Relaxed surfaces of Fe5Si3 (P63/mcm)

Miller indices refer to the conventional cell with roughly a = 6.7 Å, c = 4.7 Å. A slab's termination, or an adsorbate's site, needn't be the most stable one. Unless it was free, the lattice is the bulk crystal's, which may come from another functional.

A (0001) slab with N added as an adsorbate (Fe40NSi24, net moment 0.6 μB), relaxed in r2SCAN with the first 34 atoms held:
65
Lattice="6.7972 0 0 0 11.5052 0 0 0 23.4816" pbc="T T F"
Fe 0.008 3.856 5.877
Fe 3.407 9.608 5.877
Si 2.767 0.061 6.921
Si 5.379 2.31 6.873
Si 2.053 3.409 6.867
Si 6.166 5.813 6.921
Si 1.98 8.062 6.873
Si 5.451 9.161 6.867
Fe 4.202 4.503 7.223
Fe 1.806 5.741 7.229
Fe 0.804 10.256 7.223
Fe 5.205 11.494 7.229
Fe 0.745 1.262 7.278
Fe 4.144 7.014 7.278
Fe 3.387 1.952 8.009
Fe 6.785 7.705 8.009
Fe 6.793 3.815 8.17
Fe 3.394 9.567 8.17
Fe 1.688 0.011 9.345
Fe 5.985 1.356 9.31
Si 4.775 3.453 9.347
Fe 2.609 4.388 9.308
Si 0.663 5.749 9.349
Fe 5.087 5.763 9.345
Fe 2.586 7.109 9.31
Si 1.376 9.205 9.347
Fe 6.008 10.14 9.308
Si 4.062 11.501 9.349
Si 1.379 2.309 9.373
Si 4.778 8.062 9.373
Fe 3.41 1.94 10.437
Fe 0.012 7.692 10.437
Fe 6.785 3.813 10.545
Fe 3.387 9.565 10.545
Si 2.707 0.004 11.579
Si 2.035 3.457 11.599
Fe 1.703 5.74 11.637
Si 6.13 5.76 11.648
Si 2.008 8.039 11.615
Fe 0.801 10.131 11.629
Fe 0.817 1.391 11.659
Si 5.442 2.292 11.664
Fe 4.22 4.388 11.654
Fe 4.182 7.112 11.679
Si 5.42 9.217 11.653
Fe 5.092 11.492 11.681
Fe 3.404 1.954 12.834
Fe 6.789 7.72 12.821
Fe 3.344 9.503 12.932
Fe 0.059 3.805 12.985
Fe 1.469 0.073 13.629
Fe 2.645 4.544 13.693
Fe 5.015 5.814 13.79
Fe 2.57 7.038 13.782
Fe 5.994 1.329 13.888
Fe 5.945 10.3 13.946
Si 3.821 11.381 13.882
Si 4.833 3.523 14.047
Si 0.617 5.719 14.083
Si 4.721 8.112 14.109
Si 1.361 9.257 14.095
Si 1.438 2.354 14.155
N 4.999 0.274 15.105
Fe 3.679 1.818 15.138
Fe 6.777 7.69 15.125

A (0001) slab with N added as an adsorbate (Fe40NSi24, net moment 0.7 μB), relaxed in r2SCAN with the first 34 atoms held:
65
Lattice="6.7972 0 0 0 11.5052 0 0 0 23.4816" pbc="T T F"
Fe 0.008 3.856 5.877
Fe 3.407 9.608 5.877
Si 2.767 0.061 6.921
Si 5.379 2.31 6.873
Si 2.053 3.409 6.867
Si 6.166 5.813 6.921
Si 1.98 8.062 6.873
Si 5.451 9.161 6.867
Fe 4.202 4.503 7.223
Fe 1.806 5.741 7.229
Fe 0.804 10.256 7.223
Fe 5.205 11.494 7.229
Fe 0.745 1.262 7.278
Fe 4.144 7.014 7.278
Fe 3.387 1.952 8.009
Fe 6.785 7.705 8.009
Fe 6.793 3.815 8.17
Fe 3.394 9.567 8.17
Fe 1.688 0.011 9.345
Fe 5.985 1.356 9.31
Si 4.775 3.453 9.347
Fe 2.609 4.388 9.308
Si 0.663 5.749 9.349
Fe 5.087 5.763 9.345
Fe 2.586 7.109 9.31
Si 1.376 9.205 9.347
Fe 6.008 10.14 9.308
Si 4.062 11.501 9.349
Si 1.379 2.309 9.373
Si 4.778 8.062 9.373
Fe 3.41 1.94 10.437
Fe 0.012 7.692 10.437
Fe 6.785 3.813 10.545
Fe 3.387 9.565 10.545
Si 2.731 0.011 11.635
Si 5.419 2.294 11.63
Si 2.029 3.456 11.604
Fe 4.221 4.386 11.631
Fe 1.712 5.753 11.644
Si 6.132 5.768 11.614
Si 5.415 9.197 11.602
Fe 0.795 10.162 11.625
Fe 5.106 11.495 11.624
Fe 0.794 1.368 11.688
Fe 4.174 7.099 11.698
Si 2.019 8.055 11.702
Fe 3.406 1.97 12.809
Fe 6.768 7.738 12.837
Fe 0.003 3.803 12.947
Fe 3.407 9.569 12.952
Fe 1.594 0.112 13.742
Fe 2.693 4.573 13.68
Fe 4.964 5.764 13.722
Fe 6.029 10.304 13.663
Fe 5.978 1.278 13.779
Si 0.6 5.699 13.92
Fe 2.471 7.154 14.047
Si 3.995 11.466 14.046
Si 1.343 2.394 14.119
Si 4.827 3.462 14.1
Si 4.714 8.073 14.102
Si 1.41 9.404 14.18
Fe 3.388 1.936 15.099
Fe 0.005 7.556 15.114
N 1.653 8.215 15.429
